Relaxed point defects in ZnGaAsS (R3m)

Each is one defect in a periodic cell, named by the atoms that it adds and removes. Nearby atoms may have rearranged, and its site needn't be the most stable one. Unless it was free, the lattice is the bulk crystal's, which may come from another functional.

Co in place of one Ga atom (As12CoGa11S12Zn12, atomic moments summing to 1.9 μB), loosely relaxed in r2SCAN:
48
Lattice="-7.8437 2.2643 -6.3875 -1.9609 -7.925 -6.3875 -9.8046 1.1321 6.3875" pbc="T T T"
Ga -9.816 -3.365 -9.629
As -7.871 -4.551 -8.832
As -11.803 -4.497 -8.82
Zn -19.578 -4.514 -6.369
Zn -15.697 -4.527 -6.41
Zn -11.758 -4.52 -6.392
Zn -7.867 -4.543 -6.405
Zn -3.937 -4.522 -6.379
Zn -13.721 -1.138 -6.363
Zn -9.799 -1.13 -6.363
Zn -5.889 -1.144 -6.379
S -9.824 -5.674 -5.616
S -5.91 -5.662 -5.599
S -13.728 -5.648 -5.601
S -15.696 -2.268 -5.592
S -11.758 -2.259 -5.591
S -7.853 -2.29 -5.592
S -9.773 1.144 -5.59
Co -9.817 -5.671 -3.397
Ga -13.67 -5.629 -3.251
Ga -3.915 -2.265 -3.251
Ga -5.954 -5.666 -3.249
Ga -15.707 -2.282 -3.249
Ga -7.881 -2.332 -3.244
Ga -11.748 -2.25 -3.228
Ga -13.701 1.132 -3.228
Ga -5.86 1.096 -3.241
Ga -9.765 1.153 -3.227
As -7.988 -6.779 -2.457
As -9.864 -3.536 -2.453
As -13.731 -3.374 -2.422
As -5.889 -3.405 -2.413
As -1.94 -3.355 -2.413
As -7.836 -0.056 -2.431
As -15.666 -0.024 -2.421
As -11.734 0.014 -2.422
As -3.873 -0.01 -2.413
Zn -9.812 -3.402 -0.018
Zn -11.742 0.012 0.007
Zn -7.822 -0.001 -0.001
Zn -3.908 -0.01 0.024
S -11.78 -4.517 0.799
S -13.72 -1.126 0.795
S -9.789 -1.138 0.788
S -5.868 -1.141 0.797
S -15.678 2.246 0.801
Ga -9.743 -1.104 3.138
As -9.688 1.198 3.951

Co in place of one Ga atom (As12CoGa11S12Zn12, charge +2), relaxed in r2SCAN:
48
Lattice="-7.8437 2.2643 -6.3875 -1.9609 -7.925 -6.3875 -9.8046 1.1321 6.3875" pbc="T T T"
Zn -9.804 -5.652 -12.739
Ga -9.822 -3.363 -9.623
As -11.812 -4.51 -8.806
As -7.887 -4.546 -8.814
Zn -11.792 -4.499 -6.367
Zn -7.843 -4.519 -6.379
Zn -3.942 -4.518 -6.376
Zn -9.799 -1.118 -6.364
Zn -5.896 -1.133 -6.372
Zn -15.755 -4.487 -6.345
Zn -13.719 -1.119 -6.334
S -5.909 -5.655 -5.586
S -13.763 -5.641 -5.642
S -15.699 -2.255 -5.575
S -11.751 -2.259 -5.589
S -7.857 -2.275 -5.584
S -9.788 1.151 -5.6
S -9.809 -5.65 -5.504
Co -9.885 -5.696 -3.374
Ga -13.718 -5.611 -3.289
Ga -5.922 -5.605 -3.254
Ga -7.823 -2.317 -3.252
Ga -3.903 -2.246 -3.283
Ga -15.703 -2.271 -3.216
Ga -11.755 -2.271 -3.246
Ga -5.87 1.112 -3.235
Ga -13.738 1.161 -3.245
Ga -9.782 1.153 -3.245
As -8.041 -6.656 -2.467
As -9.793 -3.618 -2.467
As -13.729 -3.385 -2.418
As -5.863 -3.378 -2.384
As -1.96 -3.354 -2.416
As -15.679 -0.007 -2.413
As -11.752 0.019 -2.429
As -7.859 -0.038 -2.417
As -3.89 -0.009 -2.417
Zn -9.823 -3.455 0.042
Zn -11.777 0.003 -0.006
Zn -7.839 -0.019 0.024
Zn -3.915 0.005 0.023
S -9.814 -1.157 0.749
S -11.793 -4.534 0.786
S -13.737 -1.126 0.78
S -5.88 -1.112 0.8
S -15.707 2.263 0.788
Ga -9.757 -1.154 3.102
As -9.718 1.18 3.91

Co in place of one Ga atom (As12CoGa11S12Zn12, charge -2, atomic moments summing to 1.8 μB), loosely relaxed in r2SCAN:
48
Lattice="-7.8437 2.2643 -6.3875 -1.9609 -7.925 -6.3875 -9.8046 1.1321 6.3875" pbc="T T T"
Ga -9.817 -3.399 -9.63
As -11.791 -4.516 -8.823
As -7.828 -4.524 -8.849
Zn -15.657 -4.537 -6.456
Zn -11.757 -4.527 -6.384
Zn -7.846 -4.531 -6.416
Zn -3.921 -4.525 -6.382
Zn -13.71 -1.134 -6.375
Zn -9.81 -1.148 -6.363
Zn -5.884 -1.127 -6.386
S -9.797 -5.66 -5.77
S -13.718 -5.652 -5.563
S -5.891 -5.656 -5.589
S -15.674 -2.259 -5.588
S -11.761 -2.27 -5.562
S -7.84 -2.278 -5.585
S -9.811 1.124 -5.574
Co -9.83 -5.677 -3.569
Ga -15.661 -2.255 -3.251
Ga -13.663 -5.716 -3.179
Ga -5.963 -5.706 -3.207
Ga -11.686 -2.299 -3.167
Ga -7.914 -2.317 -3.203
Ga -3.931 -2.271 -3.22
Ga -9.803 1.127 -3.206
Ga -5.888 1.117 -3.243
Ga -13.714 1.213 -3.169
As -8.017 -6.688 -2.47
As -9.795 -3.601 -2.47
As -13.715 -3.405 -2.424
As -5.887 -3.406 -2.425
As -1.961 -3.4 -2.41
As -15.685 0.006 -2.427
As -11.766 -0.004 -2.404
As -7.841 -0.035 -2.433
As -3.921 -0.002 -2.409
Zn -9.795 -3.371 -0.069
Zn -11.723 0.023 0.023
Zn -7.833 0.002 0.007
Zn -3.934 -0.007 0.025
S -11.768 -4.524 0.802
S -13.717 -1.123 0.81
S -9.792 -1.132 0.822
S -5.88 -1.142 0.823
S -15.685 2.26 0.803
Ga -9.817 -1.059 3.205
As -9.649 1.215 3.926
Zn -9.815 1.128 6.329

Co in place of one Ga atom (As12CoGa11S12Zn12, charge -4), loosely relaxed in r2SCAN:
48
Lattice="-7.8437 2.2643 -6.3875 -1.9609 -7.925 -6.3875 -9.8046 1.1321 6.3875" pbc="T T T"
Ga -9.774 -3.406 -9.64
As -11.74 -4.514 -8.834
As -7.79 -4.496 -8.791
Zn -15.609 -4.538 -6.517
Zn -11.716 -4.562 -6.382
Zn -9.827 -1.153 -6.369
Zn -7.912 -4.571 -6.287
S -9.826 -5.675 -5.66
S -13.704 -5.652 -5.559
S -5.873 -5.658 -5.592
S -15.66 -2.252 -5.601
S -11.769 -2.281 -5.567
S -7.843 -2.261 -5.593
S -9.834 1.119 -5.58
Co -9.706 -5.601 -3.54
Ga -5.876 1.168 -3.255
Ga -13.612 -5.767 -3.154
Ga -5.94 -5.736 -3.194
Ga -11.646 -2.316 -3.153
Ga -7.94 -2.276 -3.196
Ga -3.957 -2.279 -3.21
Ga -15.638 -2.239 -3.244
Ga -9.81 1.128 -3.208
Ga -13.711 1.263 -3.151
As -8.039 -6.637 -2.526
As -9.769 -3.64 -2.525
As -13.693 -3.416 -2.436
As -5.911 -3.41 -2.448
As -1.976 -3.403 -2.416
As -15.688 0.036 -2.438
As -11.774 -0.006 -2.419
As -7.816 0.015 -2.447
As -3.935 -0.003 -2.414
Zn -9.77 -3.332 -0.128
Zn -13.704 -3.4 -0.008
Zn -5.858 -3.38 -0.007
Zn -15.687 0.02 -0.011
Zn -11.704 0.037 0.001
Zn -3.953 -0.007 0.019
Zn -7.852 0.057 0.006
S -11.737 -4.52 0.788
S -13.712 -1.122 0.807
S -9.791 -1.12 0.827
S -5.899 -1.129 0.822
S -15.666 2.281 0.786
Ga -9.841 -0.982 3.235
As -9.486 1.313 3.84
Zn -9.815 1.125 6.235

Co in place of one Ga atom (As12CoGa11S12Zn12, charge -3, atomic moments summing to 1 μB), loosely relaxed in r2SCAN:
48
Lattice="-7.8437 2.2643 -6.3875 -1.9609 -7.925 -6.3875 -9.8046 1.1321 6.3875" pbc="T T T"
Ga -9.805 -3.389 -9.637
As -11.78 -4.503 -8.827
As -7.82 -4.517 -8.84
Zn -15.624 -4.543 -6.488
Zn -11.715 -4.534 -6.379
Zn -7.876 -4.546 -6.394
Zn -9.811 -1.144 -6.37
S -9.8 -5.655 -5.693
S -5.885 -5.653 -5.6
S -13.694 -5.644 -5.555
S -15.666 -2.254 -5.596
S -11.759 -2.263 -5.572
S -7.837 -2.268 -5.597
S -9.804 1.133 -5.576
Co -9.755 -5.637 -3.537
Ga -15.652 -2.245 -3.252
Ga -5.878 1.126 -3.251
Ga -13.625 -5.712 -3.17
Ga -5.967 -5.72 -3.208
Ga -11.649 -2.291 -3.164
Ga -7.939 -2.308 -3.207
Ga -3.934 -2.269 -3.216
Ga -9.799 1.138 -3.204
Ga -13.692 1.242 -3.168
As -8.049 -6.669 -2.5
As -9.798 -3.642 -2.5
As -13.697 -3.39 -2.435
As -5.896 -3.403 -2.442
As -1.948 -3.387 -2.419
As -15.67 0.021 -2.437
As -11.756 0.004 -2.403
As -7.832 -0.025 -2.442
As -3.908 0.007 -2.419
Zn -9.784 -3.341 -0.1
Zn -13.721 -3.387 -0.007
Zn -5.862 -3.387 -0.002
Zn -15.681 0.009 -0.009
Zn -11.7 0.035 0.017
Zn -3.934 -0.004 0.017
Zn -7.82 0.052 0.006
S -11.76 -4.512 0.795
S -13.707 -1.118 0.808
S -9.771 -1.113 0.829
S -5.878 -1.132 0.812
S -15.674 2.267 0.792
Ga -9.799 -1.016 3.215
As -9.574 1.266 3.897
Zn -9.802 1.141 6.293

Co in place of one Ga atom (As12CoGa11S12Zn12, charge -1, atomic moments summing to 2.6 μB), loosely relaxed in r2SCAN:
48
Lattice="-7.8437 2.2643 -6.3875 -1.9609 -7.925 -6.3875 -9.8046 1.1321 6.3875" pbc="T T T"
Ga -9.81 -3.398 -9.637
As -11.772 -4.525 -8.819
As -7.842 -4.531 -8.828
Zn -15.677 -4.526 -6.428
Zn -11.74 -4.537 -6.385
Zn -7.861 -4.541 -6.392
Zn -13.711 -1.133 -6.376
Zn -9.8 -1.145 -6.371
S -9.803 -5.668 -5.617
S -5.889 -5.657 -5.589
S -13.725 -5.65 -5.592
S -15.679 -2.264 -5.585
S -11.758 -2.271 -5.584
S -7.837 -2.274 -5.585
S -9.802 1.131 -5.593
Co -9.828 -5.678 -3.376
Ga -5.884 1.123 -3.25
Ga -13.705 -5.685 -3.224
Ga -5.916 -5.679 -3.22
Ga -15.676 -2.266 -3.241
Ga -11.725 -2.273 -3.209
Ga -7.874 -2.293 -3.217
Ga -3.92 -2.267 -3.236
Ga -9.804 1.13 -3.231
Ga -13.712 1.167 -3.212
As -7.924 -6.743 -2.461
As -9.801 -3.497 -2.458
As -13.717 -3.4 -2.431
As -5.876 -3.397 -2.424
As -1.959 -3.401 -2.419
As -15.679 -0.002 -2.431
As -11.76 0.001 -2.417
As -7.842 -0.014 -2.437
As -3.922 -0.003 -2.419
Zn -13.73 -3.388 -0.001
Zn -9.795 -3.395 -0.036
Zn -15.688 0.004 -0.002
Zn -11.737 0.016 0.009
Zn -7.841 0.015 -0.004
Zn -3.929 -0.002 0.016
S -11.771 -4.527 0.79
S -13.719 -1.123 0.798
S -9.797 -1.142 0.796
S -5.886 -1.135 0.801
S -15.688 2.265 0.79
Ga -9.806 -1.114 3.164
As -9.748 1.157 3.925
Zn -9.808 1.134 6.35

Co in place of one Ga atom (As12CoGa11S12Zn12, charge +1, atomic moments summing to 2.6 μB), relaxed in r2SCAN:
48
Lattice="-7.8437 2.2643 -6.3875 -1.9609 -7.925 -6.3875 -9.8046 1.1321 6.3875" pbc="T T T"
Ga -9.801 -3.344 -9.649
As -7.88 -4.553 -8.825
As -11.808 -4.501 -8.813
Zn -19.581 -4.519 -6.364
Zn -15.701 -4.532 -6.396
Zn -11.771 -4.52 -6.38
Zn -7.864 -4.541 -6.392
Zn -3.941 -4.523 -6.372
Zn -5.888 -1.155 -6.368
Zn -13.723 -1.136 -6.357
Zn -9.804 -1.128 -6.357
S -13.737 -5.652 -5.604
S -9.822 -5.669 -5.618
S -5.911 -5.666 -5.598
S -15.702 -2.273 -5.606
S -11.764 -2.263 -5.593
S -7.861 -2.289 -5.593
S -9.777 1.143 -5.593
Co -9.798 -5.658 -3.4
Ga -5.944 -5.653 -3.262
Ga -13.659 -5.623 -3.264
Ga -15.697 -2.274 -3.279
Ga -7.863 -2.322 -3.257
Ga -3.915 -2.262 -3.256
Ga -5.833 1.104 -3.26
Ga -11.746 -2.237 -3.243
Ga -13.689 1.128 -3.242
Ga -9.745 1.16 -3.244
As -8.003 -6.796 -2.45
As -9.882 -3.537 -2.446
As -13.743 -3.378 -2.417
As -5.892 -3.406 -2.404
As -1.941 -3.347 -2.409
As -7.836 -0.054 -2.417
As -15.674 -0.03 -2.414
As -11.729 0.015 -2.408
As -3.867 -0.011 -2.408
Zn -9.816 -3.406 -0.004
Zn -11.752 0.001 0.023
Zn -7.828 -0.007 0.017
Zn -3.911 -0.009 0.03
S -11.784 -4.52 0.791
S -13.724 -1.134 0.797
S -9.794 -1.145 0.783
S -5.872 -1.142 0.795
S -15.682 2.238 0.793
Ga -9.733 -1.103 3.123
As -9.678 1.2 3.955
